Relaxed structures from a DFT study of these cases:
- HfCl4 adsorbed on a full inhibitor layer of trimethoxy(propyl)silane (bound by Si(nPr)(OMe)3 + H* → SiC5H13O2* + CH4O; 1.6 per nm²) on amorphous Ta2O5 with 4.7 OH per nm²
- the reaction O-H* + HfCl4 → O-HfCl3* + HCl at a full inhibitor layer of trimethoxy(propyl)silane (bound by Si(nPr)(OMe)3 + H* → SiC5H13O2* + CH4O; 1.6 per nm²) on amorphous Ta2O5 with 4.7 OH per nm²
- the reaction O-[C5H13O2Si]* + HfCl4 → O-HfCl3* + [C5H13O2Si]Cl at a full inhibitor layer of trimethoxy(propyl)silane (bound by Si(nPr)(OMe)3 + H* → SiC5H13O2* + CH4O; 1.6 per nm²) on amorphous Ta2O5 with 4.7 OH per nm²
- HfCl4 adsorbed on a full inhibitor layer of trimethoxy(propyl)silane (bound by Si(nPr)(OMe)3 + H* → SiC5H13O2* + CH4O; 1.6 per nm²), less one molecule per cell, on amorphous Ta2O5 with 4.7 OH per nm²
- the reaction O-H* + HfCl4 → O-HfCl3* + HCl at a full inhibitor layer of trimethoxy(propyl)silane (bound by Si(nPr)(OMe)3 + H* → SiC5H13O2* + CH4O; 1.6 per nm²), less one molecule per cell, on amorphous Ta2O5 with 4.7 OH per nm²
- the reaction O-[C5H13O2Si]* + HfCl4 → O-HfCl3* + [C5H13O2Si]Cl at a full inhibitor layer of trimethoxy(propyl)silane (bound by Si(nPr)(OMe)3 + H* → SiC5H13O2* + CH4O; 1.6 per nm²), less one molecule per cell, on amorphous Ta2O5 with 4.7 OH per nm²

They can include metastable forms and reference structures, such as a clean host or a free molecule. Learned potentials proposed many of the starting structures, and made any amorphous part.

A slab (C5H24O68SiTa24), relaxed in r2SCAN+rVV10 with the first 49 atoms held:
122
Lattice="11.1278 0 0 -0.443 11.4116 0 0 0 27.5" pbc="T T F"
H 3.724 9.519 6
H 2.882 7.387 6.176
O 2.842 9.295 6.318
O 2.924 6.495 6.567
H 0.595 9.244 6.573
H 1.854 0.684 7.546
O 0.745 9.534 7.479
H 6.773 5.905 7.679
O 9.882 7.999 7.74
O 7.698 6.181 7.752
O 4.599 10.291 7.785
O 2.536 0.328 8.125
O 4.84 5.154 8.054
Ta 2.679 9.712 8.248
Ta 3.183 6.081 8.387
O 7.596 0.341 8.471
O 9.711 10.951 8.577
H 5.228 4.593 8.747
O 1.61 5.16 8.701
O 10.525 2.332 8.774
O 10.202 5.142 8.752
Ta 9.133 6.652 8.841
O 3.209 7.957 8.753
Ta 5.841 0.005 9.033
O 1.934 2.64 8.963
Ta 10.502 9.309 9.037
O 4.866 1.625 9.154
Ta 9.224 1.087 9.33
Ta 0.371 3.85 9.551
O 7.918 2.576 9.663
O 1.227 9.525 9.707
Ta 3.028 1.444 9.814
O 8.508 8.423 9.819
O 3.427 10.754 9.916
O -0.254 7.551 10.129
O 3.652 5.793 10.381
O 8.093 5.995 10.474
O 5.946 4.169 10.618
O 5.814 10.594 10.649
Ta 7.89 4.029 10.814
O 9.86 3.814 10.904
O 9.649 0.663 11.041
O 5.704 8.032 10.97
O 10.435 9.963 11.014
O 1.763 1.004 11.234
O 3.557 2.826 11.165
O 1.224 3.877 11.188
Ta 7.494 7.897 11.373
O 2.809 8.551 11.393
Ta 4.326 4.609 11.557
Ta 0.805 8.425 11.55
Ta 4.376 9.509 11.609
Ta -0.204 11.403 12.213
O 1.24 6.778 12.445
O 7.697 9.415 12.465
O 3.776 11.199 12.524
O -0.044 2.023 12.557
O 8.005 3.511 12.583
Ta 1.949 2.712 12.714
O 10.185 8.095 12.686
O 0.993 9.978 12.724
O 5.38 5.461 12.922
Ta 10.041 3.596 12.958
O 2.916 4.604 12.966
O 9.965 5.435 12.986
O 7.678 6.828 13
O 4.808 8.972 13.343
O 3.572 2.293 13.684
O 9.717 11.107 13.695
O 1.636 0.872 13.761
O 0.774 3.917 13.807
Ta 1.731 5.825 14.044
Ta 3.49 0.383 14.09
Ta 9.639 7.029 14.073
Ta 8.2 10.172 14.153
O 6.739 11.354 14.239
O 3.068 7.109 14.349
Ta 6.492 5.937 14.356
O 9.398 3.174 14.738
O 0.142 6.705 14.905
O 8.657 8.501 14.965
O 2.923 10.066 15.007
O 8.36 5.691 15.129
Ta 4.027 8.54 15.155
O 5.67 7.242 15.29
O 4.862 0.801 15.444
O 6.317 4.351 15.408
O 2.085 5.109 15.842
Ta 8.101 3.801 15.925
Ta 6.568 0.386 16.07
H 0.351 2.606 16.066
O 5.489 9.707 16.064
H 0.737 0.074 16.163
O 8.033 10.791 16.167
O 7.384 2.071 16.302
H 2.675 1.714 16.399
H 6.144 9.115 16.45
O 3.436 7.95 16.884
H 8.449 10.365 16.92
C 0.865 2.712 17.027
C 1.271 0.211 17.108
H 3.168 7.051 17.106
C 1.905 1.598 17.174
Si 1.472 4.457 17.193
H 4.293 4.752 17.164
H 1.57 10.827 17.196
H 0.741 7.239 17.305
O 8.816 4.282 17.566
H 9.738 4.652 17.699
O 0.124 5.284 17.704
H 0.095 2.575 17.798
H 0.549 0.093 17.921
O 6.327 0.128 17.953
C 0.176 6.675 18.049
H 2.442 1.709 18.122
H 10.279 7.05 18.068
C 3.983 4.474 18.175
H 4.246 3.426 18.342
O 2.586 4.681 18.371
H 5.451 10.794 18.371
H 4.521 5.089 18.898
H 0.63 6.796 19.033

A slab (C5H24O68SiTa24), relaxed in r2SCAN+rVV10 with the first 49 atoms held:
122
Lattice="11.1278 0 0 -0.443 11.4116 0 0 0 27.5" pbc="T T F"
H 3.724 9.519 6
H 2.882 7.387 6.176
O 2.842 9.295 6.318
O 2.924 6.495 6.567
H 0.595 9.244 6.573
H 1.854 0.684 7.546
O 0.745 9.534 7.479
H 6.773 5.905 7.679
O 9.882 7.999 7.74
O 7.698 6.181 7.752
O 4.599 10.291 7.785
O 2.536 0.328 8.125
O 4.84 5.154 8.054
Ta 2.679 9.712 8.248
Ta 3.183 6.081 8.387
O 7.596 0.341 8.471
O 9.711 10.951 8.577
H 5.228 4.593 8.747
O 1.61 5.16 8.701
O 10.525 2.332 8.774
O 10.202 5.142 8.752
Ta 9.133 6.652 8.841
O 3.209 7.957 8.753
Ta 5.841 0.005 9.033
O 1.934 2.64 8.963
Ta 10.502 9.309 9.037
O 4.866 1.625 9.154
Ta 9.224 1.087 9.33
Ta 0.371 3.85 9.551
O 7.918 2.576 9.663
O 1.227 9.525 9.707
Ta 3.028 1.444 9.814
O 8.508 8.423 9.819
O 3.427 10.754 9.916
O -0.254 7.551 10.129
O 3.652 5.793 10.381
O 8.093 5.995 10.474
O 5.946 4.169 10.618
O 5.814 10.594 10.649
Ta 7.89 4.029 10.814
O 9.86 3.814 10.904
O 9.649 0.663 11.041
O 5.704 8.032 10.97
O 10.435 9.963 11.014
O 1.763 1.004 11.234
O 3.557 2.826 11.165
O 1.224 3.877 11.188
Ta 7.494 7.897 11.373
O 2.809 8.551 11.393
Ta 0.806 8.426 11.55
Ta 4.327 4.609 11.557
Ta 4.375 9.517 11.612
Ta -0.212 11.404 12.217
O 1.243 6.773 12.436
O -0.048 2.024 12.547
O 7.699 9.406 12.47
O 3.765 11.197 12.521
O 8.005 3.514 12.585
Ta 1.948 2.71 12.709
O 10.202 8.091 12.697
O 0.993 9.981 12.721
O 5.384 5.463 12.917
Ta 10.043 3.594 12.955
O 2.917 4.603 12.962
O 9.969 5.433 12.977
O 7.691 6.823 12.999
O 4.833 9.005 13.358
O 3.553 2.28 13.676
O 9.696 11.106 13.69
O 1.609 0.866 13.761
O 0.772 3.919 13.808
Ta 1.735 5.826 14.037
Ta 3.454 0.362 14.088
Ta 9.647 7.016 14.073
Ta 8.195 10.154 14.168
O 6.678 11.295 14.231
O 3.052 7.139 14.332
Ta 6.497 5.938 14.351
O 9.403 3.138 14.732
O 0.145 6.675 14.914
O 8.672 8.491 14.964
O 2.884 10.045 14.979
O 8.369 5.666 15.128
Ta 4.033 8.538 15.144
O 5.673 7.257 15.253
O 6.308 4.355 15.406
O 4.788 0.812 15.465
H 0.775 2.445 15.841
O 2.163 5.131 15.826
Ta 8.091 3.768 15.897
Ta 6.511 0.353 16.033
O 8.025 10.793 16.146
O 7.329 2.048 16.249
O 5.377 9.765 16.191
H 0.104 0.103 16.479
H 2.384 2.152 16.458
C 1.388 2.526 16.745
O 3.486 7.93 16.881
H 8.335 10.273 16.891
Si 1.633 4.318 17.122
H 3.218 7.029 17.093
H 5.496 9.445 17.093
H 4.466 4.607 17.25
H 1.25 11.183 17.169
C 0.704 0.182 17.39
H 0.682 6.964 17.422
O 8.818 4.16 17.56
H 9.787 4.391 17.67
O 0.194 4.946 17.667
C 0.801 1.636 17.843
O 6.434 0.083 17.959
H 10.933 2.002 18.114
C 0.142 6.313 18.112
H 10.223 6.615 18.131
C 4.064 4.264 18.208
H -0.191 10.961 18.159
H 4.212 3.181 18.278
O 2.684 4.595 18.347
H 6.871 0.7 18.55
H 1.408 1.706 18.751
H 4.611 4.745 19.019
H 0.568 6.392 19.113

A slab (C5H24O68SiTa24), relaxed in r2SCAN+rVV10 with the first 49 atoms held:
122
Lattice="11.1278 0 0 -0.443 11.4116 0 0 0 27.5" pbc="T T F"
H 3.724 9.519 6
H 2.882 7.387 6.176
O 2.842 9.295 6.318
O 2.924 6.495 6.567
H 0.595 9.244 6.573
H 1.854 0.684 7.546
O 0.745 9.534 7.479
H 6.773 5.905 7.679
O 9.882 7.999 7.74
O 7.698 6.181 7.752
O 4.599 10.291 7.785
O 2.536 0.328 8.125
O 4.84 5.154 8.054
Ta 2.679 9.712 8.248
Ta 3.183 6.081 8.387
O 7.596 0.341 8.471
O 9.711 10.951 8.577
H 5.228 4.593 8.747
O 1.61 5.16 8.701
O 10.525 2.332 8.774
O 10.202 5.142 8.752
Ta 9.133 6.652 8.841
O 3.209 7.957 8.753
Ta 5.841 0.005 9.033
O 1.934 2.64 8.963
Ta 10.502 9.309 9.037
O 4.866 1.625 9.154
Ta 9.224 1.087 9.33
Ta 0.371 3.85 9.551
O 7.918 2.576 9.663
O 1.227 9.525 9.707
Ta 3.028 1.444 9.814
O 8.508 8.423 9.819
O 3.427 10.754 9.916
O -0.254 7.551 10.129
O 3.652 5.793 10.381
O 8.093 5.995 10.474
O 5.946 4.169 10.618
O 5.814 10.594 10.649
Ta 7.89 4.029 10.814
O 9.86 3.814 10.904
O 9.649 0.663 11.041
O 5.704 8.032 10.97
O 10.435 9.963 11.014
O 1.763 1.004 11.234
O 3.557 2.826 11.165
O 1.224 3.877 11.188
Ta 7.494 7.897 11.373
O 2.809 8.551 11.393
Ta 0.807 8.425 11.55
Ta 4.325 4.607 11.558
Ta 4.376 9.515 11.618
Ta -0.204 11.403 12.212
O 1.245 6.781 12.454
O 7.692 9.409 12.473
O 3.781 11.21 12.516
O -0.052 2.019 12.551
O 8.002 3.503 12.58
Ta 1.942 2.712 12.71
O 10.186 8.087 12.682
O 0.989 9.973 12.723
O 5.38 5.448 12.93
Ta 10.037 3.59 12.955
O 2.911 4.614 12.964
O 9.953 5.429 12.979
O 7.674 6.826 13.006
O 4.819 9.001 13.364
O 1.627 0.863 13.743
O 3.553 2.301 13.679
O 9.712 11.101 13.691
O 0.762 3.917 13.801
Ta 1.726 5.82 14.049
Ta 3.478 0.379 14.084
Ta 9.635 7.021 14.064
Ta 8.203 10.165 14.163
O 6.719 11.352 14.222
Ta 6.486 5.937 14.364
O 3.029 7.14 14.389
O 9.385 3.152 14.734
O 0.131 6.679 14.905
O 8.674 8.5 14.965
O 2.894 10.069 14.968
O 8.362 5.682 15.14
Ta 4.024 8.549 15.171
O 5.646 7.24 15.278
O 4.824 0.837 15.45
O 6.318 4.356 15.428
O 2.094 5.086 15.833
H 1.973 2.27 15.87
Ta 8.108 3.792 15.925
Ta 6.543 0.382 16.022
O 5.435 9.784 16.134
O 8.054 10.812 16.141
H 0.963 -0.001 16.281
O 7.361 2.075 16.318
H 0.298 2.381 16.308
C 1.283 2.107 16.701
O 3.476 8.081 16.923
H 8.318 10.254 16.876
C 1.281 0.64 17.107
H 5.512 9.498 17.053
H 0.617 7.442 17.289
H 2.276 0.313 17.424
Si 1.699 4.842 17.375
H 4.527 5.142 17.356
H 3.134 7.315 17.415
O 8.883 4.24 17.562
H 10.056 7.051 17.649
H 9.785 4.631 17.692
O 0.199 5.44 17.748
C 1.692 3.049 17.838
O 6.437 0.053 17.944
H 0.599 0.472 17.945
C -0.036 6.845 17.926
H 2.695 2.77 18.182
O 2.751 5.734 18.298
C 4.13 5.345 18.356
H 6.846 0.677 18.547
H 1.033 2.919 18.704
H 4.69 6.168 18.799
H 4.249 4.458 18.981
H 0.125 7.109 18.972

A slab (C5Cl4H24HfO68SiTa24), relaxed in r2SCAN+rVV10 with the first 49 atoms held:
127
Lattice="11.1278 0 0 -0.443 11.4116 0 0 0 27.5" pbc="T T F"
H 3.724 9.519 6
H 2.882 7.387 6.176
O 2.842 9.295 6.318
O 2.924 6.495 6.567
H 0.595 9.244 6.573
H 1.854 0.684 7.546
O 0.745 9.534 7.479
H 6.773 5.905 7.679
O 9.882 7.999 7.74
O 7.698 6.181 7.752
O 4.599 10.291 7.785
O 2.536 0.328 8.125
O 4.84 5.154 8.054
Ta 2.679 9.712 8.248
Ta 3.183 6.081 8.387
O 7.596 0.341 8.471
O 9.711 10.951 8.577
H 5.228 4.593 8.747
O 1.61 5.16 8.701
O 10.525 2.332 8.774
O 10.202 5.142 8.752
Ta 9.133 6.652 8.841
O 3.209 7.957 8.753
Ta 5.841 0.005 9.033
O 1.934 2.64 8.963
Ta 10.502 9.309 9.037
O 4.866 1.625 9.154
Ta 9.224 1.087 9.33
Ta 0.371 3.85 9.551
O 7.918 2.576 9.663
O 1.227 9.525 9.707
Ta 3.028 1.444 9.814
O 8.508 8.423 9.819
O 3.427 10.754 9.916
O -0.254 7.551 10.129
O 3.652 5.793 10.381
O 8.093 5.995 10.474
O 5.946 4.169 10.618
O 5.814 10.594 10.649
Ta 7.89 4.029 10.814
O 9.86 3.814 10.904
O 9.649 0.663 11.041
O 5.704 8.032 10.97
O 10.435 9.963 11.014
O 1.763 1.004 11.234
O 3.557 2.826 11.165
O 1.224 3.877 11.188
Ta 7.494 7.897 11.373
O 2.809 8.551 11.393
Ta 4.32 4.604 11.559
Ta 0.793 8.409 11.573
Ta 4.364 9.515 11.607
Ta -0.212 11.401 12.214
O -0.064 2.02 12.526
O 1.301 6.831 12.536
O 7.679 9.393 12.484
O 3.775 11.165 12.548
O 7.988 3.533 12.588
Ta 1.925 2.719 12.704
O 10.186 8.079 12.681
O 0.996 9.981 12.712
O 9.973 5.428 12.948
O 5.38 5.457 12.948
Ta 10.037 3.584 12.959
O 2.921 4.622 12.978
O 7.669 6.796 12.987
O 4.81 8.946 13.387
O 3.552 2.286 13.643
O 1.598 0.883 13.74
O 9.723 11.082 13.706
O 0.752 3.92 13.772
Ta 3.443 0.398 14.089
Ta 1.776 5.813 14.136
Ta 9.665 6.984 14.065
Ta 8.223 10.131 14.176
O 6.744 11.343 14.193
Ta 6.543 5.873 14.348
O 3.089 7.077 14.613
O 9.391 3.083 14.715
O 0.149 6.679 14.923
O 8.664 8.437 14.929
O 2.783 10.042 14.952
O 8.368 5.611 15.08
Ta 4.028 8.677 15.157
O 4.81 0.834 15.398
O 6.331 4.291 15.364
O 5.805 7.27 15.391
H 0.787 2.419 15.74
O 1.965 4.945 15.844
Ta 8.1 3.664 15.924
Ta 6.502 0.259 15.978
H -0.004 11.374 16.12
O 5.241 9.837 16.165
O 7.932 10.602 16.155
O 7.37 1.965 16.317
H 6.24 7.509 16.316
H 2.229 1.663 16.392
C 1.191 1.936 16.631
H 8.011 9.911 16.833
C 0.374 0.688 16.934
H 10.447 0.95 17.062
O 3.752 8.112 17.073
H 0.458 7.487 17.282
Si 1.537 4.705 17.401
H 4.468 4.886 17.357
O 8.907 4.2 17.49
H 3.292 7.35 17.467
H 9.765 4.693 17.659
O 0.111 5.478 17.748
H 0.715 0.204 17.85
C 1.222 2.923 17.807
Cl 6.883 8.011 17.938
O 5.976 11.359 17.93
C 0.046 6.878 18.089
H 10.124 7.134 18.232
H 0.247 2.909 18.312
O 2.688 5.461 18.286
Cl 2.97 10.989 18.293
C 4.016 4.927 18.355
Hf 4.825 9.502 18.48
H 1.931 2.575 18.566
H 6.867 0.328 18.697
H 4.007 3.922 18.783
H 4.6 5.585 18.996
H 0.6 7.061 19.009
Cl 3.728 8 19.972
Cl 5.979 10.234 20.479

A slab (C5Cl3H23HfO68SiTa24), relaxed in r2SCAN+rVV10 with the first 49 atoms held:
125
Lattice="11.1278 0 0 -0.443 11.4116 0 0 0 27.5" pbc="T T F"
H 3.724 9.519 6
H 2.882 7.387 6.176
O 2.842 9.295 6.318
O 2.924 6.495 6.567
H 0.595 9.244 6.573
H 1.854 0.684 7.546
O 0.745 9.534 7.479
H 6.773 5.905 7.679
O 9.882 7.999 7.74
O 7.698 6.181 7.752
O 4.599 10.291 7.785
O 2.536 0.328 8.125
O 4.84 5.154 8.054
Ta 2.679 9.712 8.248
Ta 3.183 6.081 8.387
O 7.596 0.341 8.471
O 9.711 10.951 8.577
H 5.228 4.593 8.747
O 1.61 5.16 8.701
O 10.525 2.332 8.774
O 10.202 5.142 8.752
Ta 9.133 6.652 8.841
O 3.209 7.957 8.753
Ta 5.841 0.005 9.033
O 1.934 2.64 8.963
Ta 10.502 9.309 9.037
O 4.866 1.625 9.154
Ta 9.224 1.087 9.33
Ta 0.371 3.85 9.551
O 7.918 2.576 9.663
O 1.227 9.525 9.707
Ta 3.028 1.444 9.814
O 8.508 8.423 9.819
O 3.427 10.754 9.916
O -0.254 7.551 10.129
O 3.652 5.793 10.381
O 8.093 5.995 10.474
O 5.946 4.169 10.618
O 5.814 10.594 10.649
Ta 7.89 4.029 10.814
O 9.86 3.814 10.904
O 9.649 0.663 11.041
O 5.704 8.032 10.97
O 10.435 9.963 11.014
O 1.763 1.004 11.234
O 3.557 2.826 11.165
O 1.224 3.877 11.188
Ta 7.494 7.897 11.373
O 2.809 8.551 11.393
Ta 4.324 4.604 11.561
Ta 0.791 8.411 11.57
Ta 4.358 9.527 11.574
Ta -0.209 11.403 12.213
O -0.06 2.018 12.539
O 1.301 6.819 12.518
O 7.682 9.399 12.487
O 3.762 11.169 12.529
O 7.99 3.506 12.579
Ta 1.931 2.718 12.714
O 10.197 8.068 12.681
O 1 9.983 12.711
O 5.385 5.431 12.937
O 9.962 5.418 12.944
Ta 10.025 3.578 12.964
O 2.913 4.619 12.982
O 7.675 6.807 12.991
O 4.836 8.988 13.349
O 3.546 2.275 13.65
O 9.729 11.078 13.71
O 1.598 0.871 13.758
O 0.75 3.92 13.793
Ta 3.439 0.363 14.088
Ta 1.748 5.808 14.113
Ta 9.638 6.979 14.062
Ta 8.224 10.139 14.176
O 6.749 11.388 14.176
Ta 6.512 5.905 14.364
O 3.007 7.149 14.605
O 9.363 3.099 14.724
O 0.125 6.64 14.91
O 8.684 8.461 14.933
O 2.882 10.031 14.956
O 8.377 5.627 15.108
Ta 4.13 8.599 15.093
O 5.699 7.259 15.235
O 4.827 0.844 15.392
O 6.322 4.328 15.436
Ta 6.53 0.312 15.942
H 0.743 2.632 15.898
Ta 8.093 3.722 15.94
O 2.029 5.008 15.854
O 7.935 10.643 16.147
O 5.298 9.853 16.151
H 0.348 0.202 16.27
H 2.214 1.84 16.407
O 7.353 2.003 16.362
C 1.212 2.133 16.748
H 7.972 9.953 16.843
C 0.394 0.901 17.109
O 3.795 8.133 17.122
H 0.546 7.594 17.183
H 10.494 1.186 17.356
Si 1.617 4.883 17.419
H 4.518 4.971 17.441
O 8.911 4.226 17.527
H 3.306 7.363 17.491
H 9.748 4.737 17.676
O 0.166 5.611 17.739
C 1.385 3.112 17.925
H 10.087 7.265 17.907
H 0.815 0.377 17.967
C 0.022 7.026 17.954
O 5.977 11.366 17.98
O 2.753 5.762 18.246
Hf 4.891 9.502 18.232
Cl 7.14 8.484 18.269
C 4.073 5.212 18.412
Cl 3.038 11.02 18.445
H 0.48 3.1 18.545
H 6.534 0.665 18.616
H 2.186 2.763 18.584
H 4.683 5.957 18.92
H 0.413 7.291 18.937
H 4.032 4.311 19.027
Cl 4.445 8.487 20.32

A slab (C5H24O68SiTa24), relaxed in r2SCAN+rVV10 with the first 49 atoms held:
122
Lattice="11.1278 0 0 -0.443 11.4116 0 0 0 27.5" pbc="T T F"
H 3.724 9.519 6
H 2.882 7.387 6.176
O 2.842 9.295 6.318
O 2.924 6.495 6.567
H 0.595 9.244 6.573
H 1.854 0.684 7.546
O 0.745 9.534 7.479
H 6.773 5.905 7.679
O 9.882 7.999 7.74
O 7.698 6.181 7.752
O 4.599 10.291 7.785
O 2.536 0.328 8.125
O 4.84 5.154 8.054
Ta 2.679 9.712 8.248
Ta 3.183 6.081 8.387
O 7.596 0.341 8.471
O 9.711 10.951 8.577
H 5.228 4.593 8.747
O 1.61 5.16 8.701
O 10.525 2.332 8.774
O 10.202 5.142 8.752
Ta 9.133 6.652 8.841
O 3.209 7.957 8.753
Ta 5.841 0.005 9.033
O 1.934 2.64 8.963
Ta 10.502 9.309 9.037
O 4.866 1.625 9.154
Ta 9.224 1.087 9.33
Ta 0.371 3.85 9.551
O 7.918 2.576 9.663
O 1.227 9.525 9.707
Ta 3.028 1.444 9.814
O 8.508 8.423 9.819
O 3.427 10.754 9.916
O -0.254 7.551 10.129
O 3.652 5.793 10.381
O 8.093 5.995 10.474
O 5.946 4.169 10.618
O 5.814 10.594 10.649
Ta 7.89 4.029 10.814
O 9.86 3.814 10.904
O 9.649 0.663 11.041
O 5.704 8.032 10.97
O 10.435 9.963 11.014
O 1.763 1.004 11.234
O 3.557 2.826 11.165
O 1.224 3.877 11.188
Ta 7.494 7.897 11.373
O 2.809 8.551 11.393
Ta 0.807 8.426 11.548
Ta 4.327 4.61 11.557
Ta 4.377 9.509 11.611
Ta -0.21 11.403 12.217
O 1.234 6.77 12.429
O 7.697 9.415 12.464
O 3.769 11.198 12.521
O -0.043 2.025 12.554
O 8.01 3.514 12.586
Ta 1.951 2.711 12.709
O 10.192 8.095 12.693
O 0.991 9.978 12.726
O 5.382 5.466 12.919
Ta 10.047 3.599 12.957
O 2.918 4.6 12.962
O 9.969 5.438 12.986
O 7.683 6.829 13
O 4.813 8.984 13.345
O 3.567 2.282 13.68
O 9.699 11.112 13.692
O 1.625 0.866 13.761
O 0.78 3.92 13.812
Ta 1.736 5.833 14.033
Ta 3.472 0.371 14.086
Ta 9.644 7.028 14.075
Ta 8.187 10.168 14.156
O 6.703 11.324 14.241
O 3.07 7.127 14.294
Ta 6.491 5.943 14.354
O 9.413 3.162 14.74
O 0.148 6.696 14.91
O 8.652 8.499 14.963
O 2.901 10.059 15.011
O 8.361 5.684 15.127
Ta 4.014 8.537 15.153
O 5.669 7.252 15.283
O 6.312 4.355 15.4
O 4.817 0.797 15.468
O 2.162 5.158 15.83
H 0.882 2.361 15.899
Ta 8.098 3.789 15.903
Ta 6.534 0.379 16.067
O 5.449 9.706 16.099
O 8.006 10.785 16.168
O 7.36 2.06 16.252
H 2.583 2.323 16.298
H 6.111 9.116 16.479
C 1.586 2.513 16.725
O 3.408 7.887 16.848
H 8.42 10.369 16.929
H 3.104 6.986 17.014
Si 1.677 4.316 17.128
H 4.488 4.763 17.247
H 10.31 1.327 17.419
H 0.605 6.933 17.41
H 1.571 0.507 17.507
O 8.81 4.217 17.561
H 9.791 4.386 17.67
O 0.22 4.896 17.681
C 1.298 1.511 17.85
O 6.331 0.155 17.96
C 0.153 6.259 18.141
C 4.115 4.404 18.211
C 10.964 1.511 18.277
H 4.338 3.335 18.295
H 10.228 6.516 18.255
O 2.715 4.642 18.351
H 5.456 10.832 18.4
H 1.937 1.722 18.714
H 10.673 2.468 18.715
H 10.767 0.738 19.023
H 4.629 4.932 19.013
H 0.662 6.351 19.101

A slab (C5Cl4H24HfO68SiTa24), relaxed in r2SCAN+rVV10 with the first 49 atoms held:
127
Lattice="11.1278 0 0 -0.443 11.4116 0 0 0 27.5" pbc="T T F"
H 3.724 9.519 6
H 2.882 7.387 6.176
O 2.842 9.295 6.318
O 2.924 6.495 6.567
H 0.595 9.244 6.573
H 1.854 0.684 7.546
O 0.745 9.534 7.479
H 6.773 5.905 7.679
O 9.882 7.999 7.74
O 7.698 6.181 7.752
O 4.599 10.291 7.785
O 2.536 0.328 8.125
O 4.84 5.154 8.054
Ta 2.679 9.712 8.248
Ta 3.183 6.081 8.387
O 7.596 0.341 8.471
O 9.711 10.951 8.577
H 5.228 4.593 8.747
O 1.61 5.16 8.701
O 10.525 2.332 8.774
O 10.202 5.142 8.752
Ta 9.133 6.652 8.841
O 3.209 7.957 8.753
Ta 5.841 0.005 9.033
O 1.934 2.64 8.963
Ta 10.502 9.309 9.037
O 4.866 1.625 9.154
Ta 9.224 1.087 9.33
Ta 0.371 3.85 9.551
O 7.918 2.576 9.663
O 1.227 9.525 9.707
Ta 3.028 1.444 9.814
O 8.508 8.423 9.819
O 3.427 10.754 9.916
O -0.254 7.551 10.129
O 3.652 5.793 10.381
O 8.093 5.995 10.474
O 5.946 4.169 10.618
O 5.814 10.594 10.649
Ta 7.89 4.029 10.814
O 9.86 3.814 10.904
O 9.649 0.663 11.041
O 5.704 8.032 10.97
O 10.435 9.963 11.014
O 1.763 1.004 11.234
O 3.557 2.826 11.165
O 1.224 3.877 11.188
Ta 7.494 7.897 11.373
O 2.809 8.551 11.393
Ta 4.326 4.617 11.559
Ta 0.794 8.399 11.565
Ta 4.364 9.525 11.568
Ta -0.216 11.391 12.228
O 1.235 6.772 12.44
O 7.687 9.409 12.473
O 3.764 11.165 12.528
O -0.033 2.021 12.561
O 8.008 3.489 12.575
Ta 1.962 2.702 12.709
O 10.165 8.073 12.694
O 0.975 9.964 12.736
O 5.371 5.524 12.883
Ta 10.033 3.578 12.963
O 2.925 4.575 12.97
O 9.955 5.414 13.001
O 7.675 6.817 12.998
O 4.873 9.002 13.327
O 3.589 2.249 13.656
O 9.671 11.11 13.691
O 1.626 0.854 13.775
O 0.787 3.912 13.83
Ta 3.465 0.357 14.096
Ta 1.708 5.779 14.069
Ta 9.627 7.008 14.088
O 3.076 7.135 14.195
Ta 8.168 10.153 14.174
Ta 6.486 5.924 14.34
O 6.646 11.262 14.288
O 9.38 3.139 14.731
O 0.141 6.681 14.89
Ta 4.044 8.494 14.992
O 8.635 8.484 14.96
O 2.908 10.005 14.96
O 8.33 5.669 15.142
O 6.31 4.243 15.208
O 5.635 7.212 15.298
O 4.777 0.753 15.518
O 2.264 5.328 15.841
Ta 8.039 3.737 15.882
Ta 6.496 0.32 16.118
O 5.347 9.64 16.185
O 7.961 10.723 16.198
O 7.338 2.007 16.277
H 6.015 9.049 16.557
Cl 0.804 2.593 16.751
O 3.189 7.76 16.771
H 8.389 10.294 16.943
H 1.682 10.604 17.028
H 3.262 8.364 17.527
O 8.676 4.243 17.558
H 3.581 1.335 17.697
Hf 2.543 5.922 17.677
H 9.435 4.826 17.758
Cl 4.768 5.027 17.891
O 6.32 0.123 18.009
Cl 0.1 6.157 18.04
C 1.284 10.611 18.046
H 0.331 11.147 18.026
H 1.077 9.578 18.332
H 5.558 10.798 18.532
Si 1.65 2.46 18.604
C 3.076 1.292 18.669
O 2.133 4.042 18.961
C 2.259 11.255 19.023
H 9.75 2.444 19.068
H 3.175 10.655 19.065
H 3.804 1.686 19.387
Cl 2.844 7.431 19.642
O 0.553 2.011 19.704
C 10.415 2.642 19.91
H 10.529 3.723 20.022
H 1.836 11.224 20.03
C 2.56 4.203 20.353
H 3.611 4.483 20.355
H 9.985 2.225 20.818
H 1.954 4.988 20.798
H 2.409 3.266 20.89
